Relaxed structures from a DFT study of B(OEt)3 adsorbed on bare Cu(111)

They can include metastable forms and reference structures, such as a clean host or a free molecule. Learned potentials proposed many of the starting structures, and made any amorphous part.

A slab (BC6Cu108H15O3), relaxed in r2SCAN+rVV10 with the first 54 atoms held:
133
Lattice="13.0813 0 0 -6.5407 11.3288 0 0 0 30" pbc="T T F"
Cu 2.907 0 5
Cu 7.267 0 5
Cu 11.628 0 5
Cu 0.727 1.259 5
Cu 5.087 1.259 5
Cu 9.448 1.259 5
Cu -1.454 2.518 5
Cu 2.907 2.518 5
Cu 7.267 2.518 5
Cu 0.727 3.776 5
Cu 5.087 3.776 5
Cu 9.448 3.776 5
Cu -1.454 5.035 5
Cu 2.907 5.035 5
Cu 7.267 5.035 5
Cu -3.634 6.294 5
Cu 0.727 6.294 5
Cu 5.087 6.294 5
Cu -1.454 7.553 5
Cu 2.907 7.553 5
Cu 7.267 7.553 5
Cu -3.634 8.811 5
Cu 0.727 8.811 5
Cu 5.087 8.811 5
Cu -5.814 10.07 5
Cu -1.454 10.07 5
Cu 2.907 10.07 5
Cu 1.454 0 7.056
Cu 5.814 0 7.056
Cu 10.174 0 7.056
Cu -0.727 1.259 7.056
Cu 3.634 1.259 7.056
Cu 7.994 1.259 7.056
Cu 1.454 2.518 7.056
Cu 5.814 2.518 7.056
Cu 10.174 2.518 7.056
Cu -0.727 3.776 7.056
Cu 3.634 3.776 7.056
Cu 7.994 3.776 7.056
Cu -2.907 5.035 7.056
Cu 1.454 5.035 7.056
Cu 5.814 5.035 7.056
Cu -0.727 6.294 7.056
Cu 3.634 6.294 7.056
Cu 7.994 6.294 7.056
Cu -2.907 7.553 7.056
Cu 1.454 7.553 7.056
Cu 5.814 7.553 7.056
Cu -5.087 8.811 7.056
Cu -0.727 8.811 7.056
Cu 3.634 8.811 7.056
Cu -2.907 10.07 7.056
Cu 1.454 10.07 7.056
Cu 5.814 10.07 7.056
Cu 2.174 1.245 9.11
Cu 6.532 1.247 9.104
Cu 10.895 1.247 9.097
Cu -0.009 2.506 9.097
Cu 4.352 2.504 9.11
Cu 8.716 2.505 9.098
Cu 2.172 3.762 9.104
Cu 6.536 3.764 9.097
Cu 10.893 3.764 9.099
Cu -0.009 5.024 9.098
Cu 4.352 5.023 9.098
Cu 8.714 5.021 9.099
Cu -2.189 6.28 9.099
Cu 2.17 6.284 9.096
Cu 6.534 6.279 9.097
Cu -0.01 7.54 9.097
Cu 4.352 7.539 9.097
Cu 8.712 7.537 9.098
Cu -2.189 8.796 9.097
Cu 2.173 8.8 9.097
Cu 6.532 8.794 9.096
Cu -4.367 10.057 9.103
Cu -0.007 10.057 9.098
Cu 4.354 10.055 9.097
Cu -2.188 11.317 9.11
Cu 2.177 11.316 9.097
Cu 6.533 11.314 9.098
Cu 0.703 1.242 11.128
Cu 9.44 1.24 11.137
Cu 7.263 2.501 11.135
Cu 11.612 2.499 11.138
Cu 0.709 3.761 11.135
Cu 5.085 3.766 11.128
Cu 9.437 3.758 11.14
Cu -1.467 5.015 11.14
Cu 2.892 5.025 11.126
Cu 7.26 5.019 11.139
Cu 0.712 6.276 11.137
Cu 5.079 6.28 11.133
Cu 9.436 6.273 11.14
Cu -1.465 7.528 11.138
Cu 2.896 7.536 11.137
Cu 7.256 7.529 11.138
Cu -3.646 8.783 11.135
Cu 0.719 8.786 11.133
Cu 5.073 8.79 11.137
Cu -1.462 10.038 11.128
Cu 2.899 10.048 11.137
Cu 7.249 10.042 11.125
Cu 0.726 11.307 11.126
Cu 5.07 11.308 11.133
Cu 5.083 1.241 11.153
Cu 2.891 2.503 11.153
Cu -3.647 11.302 11.152
H 0.926 1.114 13.421
H 4.865 3.638 13.427
H -1.466 10.297 13.425
H 2.847 5.118 13.675
H 7.195 9.957 13.686
H 0.826 11.305 13.672
O 2.679 0.251 14.115
O 4.951 0.92 14.114
B 3.622 1.242 14.097
O 3.235 2.553 14.113
C 1.3 0.58 14.313
C 4.209 3.584 14.315
C -1.184 10.891 14.313
C 3.494 4.89 14.53
C -6.014 10.637 14.536
C 0.306 10.856 14.526
H 4.214 5.704 14.633
H 0.651 9.825 14.626
H 6.002 10.854 14.636
H 1.206 1.27 15.156
H 4.848 3.321 15.163
H -1.729 10.467 15.161
H 7.126 0.086 15.421
H 2.869 4.851 15.424
H -5.67 10.122 15.435

A slab (BC6Cu108H15O3), relaxed in r2SCAN+rVV10 with the first 54 atoms held:
133
Lattice="13.0813 0 0 -6.5407 11.3288 0 0 0 30" pbc="T T F"
Cu 2.907 0 5
Cu 7.267 0 5
Cu 11.628 0 5
Cu 0.727 1.259 5
Cu 5.087 1.259 5
Cu 9.448 1.259 5
Cu -1.454 2.518 5
Cu 2.907 2.518 5
Cu 7.267 2.518 5
Cu 0.727 3.776 5
Cu 5.087 3.776 5
Cu 9.448 3.776 5
Cu -1.454 5.035 5
Cu 2.907 5.035 5
Cu 7.267 5.035 5
Cu -3.634 6.294 5
Cu 0.727 6.294 5
Cu 5.087 6.294 5
Cu -1.454 7.553 5
Cu 2.907 7.553 5
Cu 7.267 7.553 5
Cu -3.634 8.811 5
Cu 0.727 8.811 5
Cu 5.087 8.811 5
Cu -5.814 10.07 5
Cu -1.454 10.07 5
Cu 2.907 10.07 5
Cu 1.454 0 7.056
Cu 5.814 0 7.056
Cu 10.174 0 7.056
Cu -0.727 1.259 7.056
Cu 3.634 1.259 7.056
Cu 7.994 1.259 7.056
Cu 1.454 2.518 7.056
Cu 5.814 2.518 7.056
Cu 10.174 2.518 7.056
Cu -0.727 3.776 7.056
Cu 3.634 3.776 7.056
Cu 7.994 3.776 7.056
Cu -2.907 5.035 7.056
Cu 1.454 5.035 7.056
Cu 5.814 5.035 7.056
Cu -0.727 6.294 7.056
Cu 3.634 6.294 7.056
Cu 7.994 6.294 7.056
Cu -2.907 7.553 7.056
Cu 1.454 7.553 7.056
Cu 5.814 7.553 7.056
Cu -5.087 8.811 7.056
Cu -0.727 8.811 7.056
Cu 3.634 8.811 7.056
Cu -2.907 10.07 7.056
Cu 1.454 10.07 7.056
Cu 5.814 10.07 7.056
Cu 2.174 1.247 9.097
Cu 6.532 1.241 9.095
Cu 10.892 1.244 9.098
Cu -0.006 2.505 9.097
Cu 4.355 2.502 9.097
Cu 8.716 2.507 9.107
Cu 2.178 3.764 9.096
Cu 6.533 3.762 9.095
Cu 10.892 3.764 9.113
Cu -0.007 5.024 9.101
Cu 4.355 5.023 9.098
Cu 8.717 5.02 9.114
Cu -2.189 6.281 9.109
Cu 2.176 6.281 9.098
Cu 6.532 6.283 9.096
Cu -0.005 7.54 9.097
Cu 4.353 7.541 9.099
Cu 8.714 7.538 9.104
Cu -2.188 8.8 9.098
Cu 2.174 8.798 9.099
Cu 6.532 8.801 9.098
Cu -4.37 10.06 9.097
Cu -0.007 10.056 9.098
Cu 4.352 10.056 9.099
Cu -2.188 11.316 9.098
Cu 2.171 11.314 9.098
Cu 6.531 11.317 9.097
Cu 0.721 1.234 11.133
Cu 5.075 1.238 11.141
Cu 9.435 1.23 11.136
Cu 2.9 2.496 11.137
Cu 7.247 2.49 11.124
Cu 11.622 2.485 11.127
Cu 0.727 3.756 11.124
Cu 5.07 3.755 11.133
Cu -1.454 5.019 11.146
Cu 2.9 5.017 11.137
Cu 7.242 5.02 11.121
Cu 0.724 6.279 11.136
Cu 5.071 6.276 11.138
Cu -1.454 7.543 11.128
Cu 2.897 7.535 11.14
Cu 7.249 7.538 11.135
Cu -3.648 8.802 11.127
Cu 0.719 8.796 11.14
Cu 5.074 8.792 11.14
Cu 2.896 10.049 11.14
Cu -1.462 10.056 11.136
Cu 7.254 10.052 11.138
Cu -3.644 11.312 11.138
Cu 0.715 11.308 11.141
Cu 5.076 11.304 11.138
Cu 9.436 3.749 11.168
Cu 9.433 6.281 11.155
H -1.393 2.729 13.416
H -1.7 7.401 13.472
H 7.568 5.102 13.638
H 0.869 3.784 13.704
H -3.76 8.826 13.678
H 7.33 3.351 13.781
O 9.261 3.939 13.972
B 10.176 4.957 14.046
O -1.572 4.67 14.127
O -3.325 6.259 14.07
C 7.869 4.206 14.198
C -1.138 3.318 14.315
C -2.385 7.309 14.333
C 0.349 3.316 14.547
H 0.717 2.292 14.644
C -3.143 8.591 14.553
H -2.449 9.419 14.707
H 11.397 2.872 15.15
H -1.774 7.04 15.199
H -3.802 8.512 15.419
H 0.604 3.873 15.451
C 7.575 4.369 15.672
H 6.504 4.517 15.82
H 8.099 5.237 16.076
H 7.881 3.479 16.224

A slab (BC6Cu108H15O3), relaxed in r2SCAN+rVV10 with the first 54 atoms held:
133
Lattice="13.0813 0 0 -6.5407 11.3288 0 0 0 30" pbc="T T F"
Cu 2.907 0 5
Cu 7.267 0 5
Cu 11.628 0 5
Cu 0.727 1.259 5
Cu 5.087 1.259 5
Cu 9.448 1.259 5
Cu -1.454 2.518 5
Cu 2.907 2.518 5
Cu 7.267 2.518 5
Cu 0.727 3.776 5
Cu 5.087 3.776 5
Cu 9.448 3.776 5
Cu -1.454 5.035 5
Cu 2.907 5.035 5
Cu 7.267 5.035 5
Cu -3.634 6.294 5
Cu 0.727 6.294 5
Cu 5.087 6.294 5
Cu -1.454 7.553 5
Cu 2.907 7.553 5
Cu 7.267 7.553 5
Cu -3.634 8.811 5
Cu 0.727 8.811 5
Cu 5.087 8.811 5
Cu -5.814 10.07 5
Cu -1.454 10.07 5
Cu 2.907 10.07 5
Cu 1.454 0 7.056
Cu 5.814 0 7.056
Cu 10.174 0 7.056
Cu -0.727 1.259 7.056
Cu 3.634 1.259 7.056
Cu 7.994 1.259 7.056
Cu 1.454 2.518 7.056
Cu 5.814 2.518 7.056
Cu 10.174 2.518 7.056
Cu -0.727 3.776 7.056
Cu 3.634 3.776 7.056
Cu 7.994 3.776 7.056
Cu -2.907 5.035 7.056
Cu 1.454 5.035 7.056
Cu 5.814 5.035 7.056
Cu -0.727 6.294 7.056
Cu 3.634 6.294 7.056
Cu 7.994 6.294 7.056
Cu -2.907 7.553 7.056
Cu 1.454 7.553 7.056
Cu 5.814 7.553 7.056
Cu -5.087 8.811 7.056
Cu -0.727 8.811 7.056
Cu 3.634 8.811 7.056
Cu -2.907 10.07 7.056
Cu 1.454 10.07 7.056
Cu 5.814 10.07 7.056
Cu 2.173 1.247 9.098
Cu 6.533 1.245 9.099
Cu 10.889 1.241 9.092
Cu -0.008 2.503 9.094
Cu 4.355 2.506 9.1
Cu 8.712 2.499 9.09
Cu 2.175 3.763 9.095
Cu 6.535 3.763 9.1
Cu 10.9 3.772 9.118
Cu -0.013 5.028 9.142
Cu 4.358 5.023 9.096
Cu 8.711 5.022 9.093
Cu -2.183 6.269 9.116
Cu 2.165 6.278 9.115
Cu 6.536 6.282 9.1
Cu 0 7.531 9.111
Cu 4.358 7.538 9.093
Cu 8.713 7.543 9.092
Cu -2.191 8.804 9.087
Cu 2.175 8.799 9.094
Cu 6.534 8.798 9.099
Cu -4.37 10.061 9.098
Cu -0.011 10.06 9.092
Cu 4.353 10.055 9.097
Cu -2.19 11.319 9.099
Cu 2.17 11.313 9.097
Cu 6.531 11.315 9.098
Cu 0.719 1.228 11.137
Cu 5.077 1.238 11.14
Cu 9.432 1.236 11.135
Cu 2.904 2.491 11.141
Cu 7.252 2.494 11.14
Cu 11.617 2.473 11.114
Cu 0.736 3.729 11.12
Cu 9.41 3.746 11.113
Cu 5.081 3.755 11.141
Cu 2.913 5.006 11.127
Cu 7.253 5.016 11.142
Cu 5.08 6.274 11.139
Cu 9.415 6.283 11.121
Cu 2.917 7.545 11.118
Cu 7.253 7.536 11.143
Cu -1.475 7.561 11.103
Cu -3.65 8.796 11.133
Cu 0.717 8.815 11.119
Cu 5.08 8.793 11.14
Cu 7.256 10.05 11.14
Cu -1.465 10.058 11.136
Cu 2.898 10.056 11.138
Cu -3.645 11.309 11.139
Cu 0.715 11.313 11.142
Cu 5.075 11.301 11.139
Cu -1.477 5.007 11.215
Cu 0.732 6.284 11.203
O -1.391 5.099 13.419
H 2.308 7.392 13.531
H 11.563 2.438 13.61
H 9.832 4.252 13.641
O 0.61 6.277 13.601
H -2.451 9.352 13.835
B -0.721 6.199 13.937
H -3.181 6.968 13.913
H 0.888 8.268 14.133
C -2.324 4.338 14.223
C 1.428 7.319 14.179
C 11.345 2.986 14.534
O -1.274 7.144 14.732
C -2.683 7.433 14.773
C -2.871 8.928 14.752
H -3.936 9.171 14.778
H 10.63 2.395 15.111
H -0.81 3.079 15.103
H -2.543 4.894 15.136
H 2.351 6 15.602
C 1.829 6.958 15.589
H -2.381 9.394 15.608
H -3.095 6.999 15.689
H 2.501 7.722 15.985
H 0.956 6.899 16.241

A slab (BC6Cu108H15O3), relaxed in r2SCAN+rVV10 with the first 54 atoms held:
133
Lattice="13.0813 0 0 -6.5407 11.3288 0 0 0 30" pbc="T T F"
Cu 2.907 0 5
Cu 7.267 0 5
Cu 11.628 0 5
Cu 0.727 1.259 5
Cu 5.087 1.259 5
Cu 9.448 1.259 5
Cu -1.454 2.518 5
Cu 2.907 2.518 5
Cu 7.267 2.518 5
Cu 0.727 3.776 5
Cu 5.087 3.776 5
Cu 9.448 3.776 5
Cu -1.454 5.035 5
Cu 2.907 5.035 5
Cu 7.267 5.035 5
Cu -3.634 6.294 5
Cu 0.727 6.294 5
Cu 5.087 6.294 5
Cu -1.454 7.553 5
Cu 2.907 7.553 5
Cu 7.267 7.553 5
Cu -3.634 8.811 5
Cu 0.727 8.811 5
Cu 5.087 8.811 5
Cu -5.814 10.07 5
Cu -1.454 10.07 5
Cu 2.907 10.07 5
Cu 1.454 0 7.056
Cu 5.814 0 7.056
Cu 10.174 0 7.056
Cu -0.727 1.259 7.056
Cu 3.634 1.259 7.056
Cu 7.994 1.259 7.056
Cu 1.454 2.518 7.056
Cu 5.814 2.518 7.056
Cu 10.174 2.518 7.056
Cu -0.727 3.776 7.056
Cu 3.634 3.776 7.056
Cu 7.994 3.776 7.056
Cu -2.907 5.035 7.056
Cu 1.454 5.035 7.056
Cu 5.814 5.035 7.056
Cu -0.727 6.294 7.056
Cu 3.634 6.294 7.056
Cu 7.994 6.294 7.056
Cu -2.907 7.553 7.056
Cu 1.454 7.553 7.056
Cu 5.814 7.553 7.056
Cu -5.087 8.811 7.056
Cu -0.727 8.811 7.056
Cu 3.634 8.811 7.056
Cu -2.907 10.07 7.056
Cu 1.454 10.07 7.056
Cu 5.814 10.07 7.056
Cu 2.174 1.246 9.098
Cu 6.532 1.243 9.098
Cu 10.895 1.248 9.107
Cu -0.011 2.503 9.107
Cu 4.354 2.503 9.098
Cu 8.713 2.507 9.103
Cu 2.176 3.762 9.096
Cu 6.532 3.762 9.098
Cu 10.894 3.761 9.121
Cu -0.008 5.022 9.102
Cu 4.356 5.022 9.097
Cu 8.715 5.021 9.105
Cu -2.187 6.281 9.101
Cu 2.175 6.28 9.097
Cu 6.533 6.283 9.097
Cu -0.009 7.541 9.097
Cu 4.353 7.54 9.098
Cu 8.712 7.542 9.097
Cu -2.19 8.8 9.098
Cu 2.171 8.795 9.097
Cu 6.531 8.801 9.098
Cu -4.369 10.058 9.099
Cu -0.01 10.056 9.098
Cu 4.35 10.055 9.095
Cu -2.188 11.315 9.1
Cu 2.17 11.312 9.094
Cu 6.535 11.315 9.097
Cu 0.722 1.23 11.135
Cu 5.075 1.237 11.139
Cu 9.424 1.229 11.12
Cu 2.9 2.495 11.137
Cu 7.247 2.494 11.134
Cu 0.728 3.755 11.126
Cu 5.072 3.755 11.137
Cu -1.462 5.027 11.146
Cu 2.902 5.016 11.132
Cu 7.244 5.016 11.127
Cu 0.722 6.285 11.125
Cu 5.073 6.276 11.137
Cu 9.433 6.285 11.128
Cu -1.464 7.542 11.136
Cu 2.898 7.535 11.138
Cu 7.252 7.536 11.134
Cu -3.646 8.795 11.139
Cu 0.716 8.795 11.138
Cu 5.075 8.789 11.14
Cu 2.894 10.044 11.132
Cu 7.257 10.047 11.141
Cu -1.465 10.051 11.14
Cu -3.643 11.308 11.14
Cu 0.711 11.305 11.137
Cu 5.079 11.295 11.123
Cu 11.623 2.491 11.169
Cu 9.427 3.754 11.155
H 0.554 3.93 13.411
H 9.416 5.959 13.481
H 9.539 1.507 13.655
H 7.164 4.861 13.677
H 0.752 6.415 13.718
H 10.949 0.438 13.768
O 11.39 2.41 13.954
B -2.128 3.706 14.04
O 9.613 3.979 14.067
O -1.223 4.726 14.128
C 10.478 1.328 14.196
C 0.167 4.436 14.314
C 9.159 5.312 14.337
C 7.67 5.278 14.555
C 0.901 5.727 14.557
H 1.973 5.54 14.653
H 7.287 6.287 14.716
H 0.285 3.733 15.143
H 9.692 5.707 15.207
H 7.414 4.658 15.416
H 0.542 6.216 15.464
C 10.222 1.151 15.675
H 9.569 0.292 15.838
H 9.734 2.035 16.09
H 11.159 0.98 16.208

The free adsorbate (BC6H15O3), relaxed in r2SCAN+rVV10:
25
BC6H15O3
B -0.001 0.001 -0.04
C -0.126 3.676 0.027
C 0.585 2.346 -0.023
O -0.397 1.306 -0.04
H -0.745 3.746 0.922
H 0.599 4.491 0.044
H -0.768 3.802 -0.845
H 1.237 2.214 0.846
H 1.212 2.266 -0.916
C 3.246 -1.727 0.023
C 1.739 -1.679 -0.023
O 1.329 -0.308 -0.038
H 3.619 -1.226 0.917
H 3.591 -2.762 0.037
H 3.674 -1.232 -0.85
H 1.354 -2.182 -0.915
H 1.302 -2.178 0.847
C -3.119 -1.949 0.031
C -2.325 -0.667 -0.024
O -0.933 -0.996 -0.039
H -2.906 -2.572 -0.838
H -4.188 -1.73 0.045
H -2.871 -2.516 0.929
H -2.539 -0.033 0.842
H -2.57 -0.089 -0.92

A slab (BC6Cu108H15O3), relaxed in rev-vdW-DF2 with the first 54 atoms held:
133
Lattice="13.2553 0 0 -6.6277 11.4794 0 0 0 30.399" pbc="T T F"
Cu 2.946 0 5.066
Cu 7.364 0 5.066
Cu 11.783 0 5.066
Cu 0.737 1.276 5.066
Cu 5.155 1.276 5.066
Cu 9.574 1.276 5.066
Cu -1.473 2.551 5.066
Cu 2.946 2.551 5.066
Cu 7.364 2.551 5.066
Cu 0.737 3.826 5.066
Cu 5.155 3.826 5.066
Cu 9.574 3.826 5.066
Cu -1.473 5.102 5.066
Cu 2.946 5.102 5.066
Cu 7.364 5.102 5.066
Cu -3.682 6.378 5.066
Cu 0.737 6.378 5.066
Cu 5.155 6.378 5.066
Cu -1.473 7.654 5.066
Cu 2.946 7.654 5.066
Cu 7.364 7.654 5.066
Cu -3.682 8.928 5.066
Cu 0.737 8.928 5.066
Cu 5.155 8.928 5.066
Cu -5.891 10.204 5.066
Cu -1.473 10.204 5.066
Cu 2.946 10.204 5.066
Cu 1.473 0 7.15
Cu 5.891 0 7.15
Cu 10.309 0 7.15
Cu -0.737 1.276 7.15
Cu 3.682 1.276 7.15
Cu 8.1 1.276 7.15
Cu 1.473 2.551 7.15
Cu 5.891 2.551 7.15
Cu 10.309 2.551 7.15
Cu -0.737 3.826 7.15
Cu 3.682 3.826 7.15
Cu 8.1 3.826 7.15
Cu -2.946 5.102 7.15
Cu 1.473 5.102 7.15
Cu 5.891 5.102 7.15
Cu -0.737 6.378 7.15
Cu 3.682 6.378 7.15
Cu 8.1 6.378 7.15
Cu -2.946 7.654 7.15
Cu 1.473 7.654 7.15
Cu 5.891 7.654 7.15
Cu -5.155 8.928 7.15
Cu -0.737 8.928 7.15
Cu 3.682 8.928 7.15
Cu -2.946 10.204 7.15
Cu 1.473 10.204 7.15
Cu 5.891 10.204 7.15
Cu 2.199 1.256 9.225
Cu 6.616 1.259 9.221
Cu 11.036 1.258 9.217
Cu -0.012 2.534 9.217
Cu 4.407 2.533 9.225
Cu 8.828 2.533 9.219
Cu 2.198 3.807 9.221
Cu 6.619 3.809 9.218
Cu 11.035 3.809 9.219
Cu -0.011 5.085 9.218
Cu 4.408 5.084 9.217
Cu 8.827 5.083 9.219
Cu -2.221 6.358 9.219
Cu 2.197 6.362 9.216
Cu 6.617 6.358 9.217
Cu -0.012 7.635 9.217
Cu 4.407 7.634 9.217
Cu 8.825 7.633 9.218
Cu -2.221 8.908 9.217
Cu 2.199 8.911 9.217
Cu 6.616 8.906 9.215
Cu -4.428 10.185 9.22
Cu -0.01 10.186 9.217
Cu 4.409 10.184 9.217
Cu -2.219 11.462 9.225
Cu 2.202 11.462 9.216
Cu 6.617 11.46 9.216
Cu 0.711 1.249 11.279
Cu 5.142 1.249 11.296
Cu 9.559 1.248 11.288
Cu 2.924 2.524 11.296
Cu 7.352 2.525 11.287
Cu 11.763 2.524 11.289
Cu 0.716 3.801 11.287
Cu 5.144 3.804 11.28
Cu 9.557 3.799 11.29
Cu -1.49 5.074 11.29
Cu 2.925 5.08 11.275
Cu 7.35 5.076 11.29
Cu 9.557 6.348 11.29
Cu 0.718 6.351 11.288
Cu 5.14 6.353 11.285
Cu -1.489 7.622 11.288
Cu 2.93 7.626 11.288
Cu 7.347 7.622 11.289
Cu -3.7 8.895 11.287
Cu 0.723 8.897 11.283
Cu 5.137 8.899 11.287
Cu -1.487 10.167 11.278
Cu 2.931 10.175 11.287
Cu 7.343 10.168 11.274
Cu -3.699 11.446 11.295
Cu 5.134 11.45 11.283
Cu 0.728 11.451 11.275
H 0.94 1.059 13.653
H 4.868 3.625 13.666
H -1.513 10.431 13.655
H 2.859 5.117 13.98
H 7.281 10.056 13.999
H 0.785 11.413 13.989
O 2.686 0.225 14.425
O 4.975 0.88 14.43
B 3.642 1.213 14.413
O 3.263 2.535 14.425
C 1.297 0.557 14.58
C 4.244 3.572 14.585
C -1.25 10.988 14.581
C 3.532 4.884 14.823
C -6.11 10.766 14.832
C 0.241 10.941 14.825
H 4.261 5.703 14.912
H 0.581 9.898 14.905
H 6.071 10.989 14.917
H 1.179 1.283 15.401
H 4.921 3.315 15.416
H -1.816 10.524 15.405
H 2.929 4.843 15.741
H 0.505 11.473 15.75
H -5.775 10.276 15.758

A slab (BC6Cu108H15O3), relaxed in vdW-DF2 with the first 54 atoms held:
133
Lattice="13.7917 0 0 -6.8958 11.9439 0 0 0 31.629" pbc="T T F"
Cu 3.065 0 5.271
Cu 7.662 0 5.271
Cu 12.259 0 5.271
Cu 0.766 1.327 5.271
Cu 5.363 1.327 5.271
Cu 9.961 1.327 5.271
Cu -1.533 2.655 5.271
Cu 3.065 2.655 5.271
Cu 7.662 2.655 5.271
Cu 0.767 3.981 5.271
Cu 5.363 3.981 5.271
Cu 9.961 3.981 5.271
Cu -1.533 5.308 5.271
Cu 3.065 5.308 5.271
Cu 7.662 5.308 5.271
Cu -3.831 6.636 5.271
Cu 0.766 6.636 5.271
Cu 5.363 6.636 5.271
Cu -1.533 7.963 5.271
Cu 3.065 7.963 5.271
Cu 7.662 7.963 5.271
Cu -3.831 9.289 5.271
Cu 0.767 9.289 5.271
Cu 5.363 9.289 5.271
Cu -6.13 10.617 5.271
Cu -1.533 10.617 5.271
Cu 3.065 10.617 5.271
Cu 1.533 0 7.439
Cu 6.13 0 7.439
Cu 10.726 0 7.439
Cu -0.766 1.327 7.439
Cu 3.831 1.327 7.439
Cu 8.428 1.327 7.439
Cu 1.533 2.655 7.439
Cu 6.13 2.655 7.439
Cu 10.726 2.655 7.439
Cu -0.766 3.981 7.439
Cu 3.831 3.981 7.439
Cu 8.428 3.981 7.439
Cu -3.065 5.308 7.439
Cu 1.533 5.308 7.439
Cu 6.13 5.308 7.439
Cu -0.767 6.636 7.439
Cu 3.831 6.636 7.439
Cu 8.428 6.636 7.439
Cu -3.065 7.963 7.439
Cu 1.533 7.963 7.439
Cu 6.13 7.963 7.439
Cu -5.363 9.289 7.439
Cu -0.767 9.289 7.439
Cu 3.831 9.289 7.439
Cu -3.065 10.617 7.439
Cu 1.533 10.617 7.439
Cu 6.13 10.617 7.439
Cu 2.283 1.299 9.591
Cu 6.88 1.301 9.589
Cu 11.478 1.3 9.588
Cu -0.017 2.628 9.587
Cu 4.581 2.627 9.591
Cu 9.18 2.626 9.589
Cu 2.281 3.954 9.589
Cu 6.882 3.954 9.588
Cu 11.477 3.954 9.59
Cu -0.017 5.282 9.589
Cu 4.581 5.282 9.587
Cu 9.179 5.28 9.59
Cu -2.315 6.607 9.59
Cu 2.281 6.61 9.587
Cu 6.88 6.607 9.589
Cu -0.017 7.935 9.588
Cu 4.58 7.935 9.589
Cu 9.177 7.933 9.589
Cu -2.316 9.26 9.588
Cu 2.283 9.263 9.589
Cu 6.878 9.259 9.588
Cu -4.613 10.588 9.589
Cu -0.015 10.589 9.587
Cu 4.582 10.588 9.588
Cu -2.314 11.916 9.591
Cu 2.286 11.917 9.588
Cu 6.879 11.915 9.587
Cu 0.737 1.288 11.739
Cu 5.342 1.288 11.747
Cu 3.038 2.615 11.747
Cu 7.642 2.614 11.748
Cu 0.74 3.942 11.748
Cu 5.345 3.943 11.739
Cu 3.038 5.272 11.739
Cu 5.34 6.596 11.748
Cu -3.856 9.245 11.749
Cu 0.744 9.247 11.747
Cu -1.556 10.57 11.739
Cu 7.636 10.571 11.739
Cu -3.854 11.899 11.748
Cu 0.748 11.902 11.738
Cu 5.338 11.902 11.747
Cu 9.939 1.286 11.75
Cu 12.234 2.613 11.751
Cu 9.937 3.94 11.751
Cu -1.557 5.267 11.751
Cu 7.639 5.268 11.751
Cu 0.741 6.596 11.75
Cu 9.937 6.593 11.751
Cu -1.556 7.92 11.751
Cu 3.041 7.923 11.75
Cu 7.637 7.919 11.751
Cu 5.338 9.247 11.751
Cu 3.043 10.574 11.75
H 1.13 1.189 14.442
H 5.066 3.7 14.443
H -1.629 10.979 14.448
H 7.585 0.011 14.657
H 3.06 5.217 14.655
H -6.075 10.638 14.66
O 2.859 0.32 15.234
O 5.161 0.97 15.236
B 3.822 1.31 15.231
O 3.446 2.639 15.234
C 1.44 0.653 15.347
C 4.444 3.701 15.347
C -1.316 11.518 15.35
C 3.716 5.03 15.509
C -6.242 11.302 15.513
C 0.199 11.481 15.512
H 4.439 5.848 15.571
H 0.543 10.445 15.573
H 6.479 11.519 15.573
H 1.296 1.324 16.197
H 5.095 3.492 16.199
H -1.823 11.061 16.204
H 7.401 0.063 16.419
H 3.107 5.03 16.416
H -5.939 10.778 16.421

The free adsorbate (BC6H15O3), relaxed in rev-vdW-DF2:
25
BC6H15O3
B 0.185 -0.097 -0.123
C -1.841 -2.122 1.32
C -0.458 -2.294 0.719
O 0.306 -1.083 0.826
H -2.414 -1.37 0.759
H -2.394 -3.072 1.285
H -1.77 -1.801 2.369
H -0.528 -2.597 -0.337
H 0.112 -3.061 1.264
C 0.361 0.566 -3.254
C -0.742 0.725 -2.223
O -0.646 -0.279 -1.201
H 0.335 -0.439 -3.697
H 0.239 1.304 -4.06
H 1.345 0.723 -2.791
H -0.705 1.726 -1.765
H -1.731 0.591 -2.687
C 0.907 1.855 2.313
C 1.721 1.296 1.16
O 0.898 1.07 0.005
H 0.398 2.782 2.013
H 1.56 2.08 3.169
H 0.151 1.126 2.638
H 2.216 0.357 1.453
H 2.495 2.013 0.845

The free adsorbate (BC6H15O3), relaxed in vdW-DF2:
25
BC6H15O3
B 0.186 -0.098 -0.125
C -1.875 -2.139 1.329
C -0.476 -2.32 0.739
O 0.295 -1.084 0.835
H -2.445 -1.409 0.752
H -2.415 -3.09 1.309
H -1.812 -1.801 2.365
H -0.53 -2.637 -0.304
H 0.092 -3.06 1.304
C 0.37 0.588 -3.29
C -0.75 0.73 -2.26
O -0.639 -0.285 -1.216
H 0.366 -0.414 -3.725
H 0.232 1.314 -4.096
H 1.343 0.768 -2.83
H -0.738 1.722 -1.805
H -1.725 0.564 -2.72
C 0.93 1.856 2.345
C 1.748 1.314 1.173
O 0.903 1.074 0.006
H 0.404 2.768 2.056
H 1.589 2.089 3.185
H 0.198 1.118 2.678
H 2.257 0.389 1.449
H 2.491 2.043 0.847
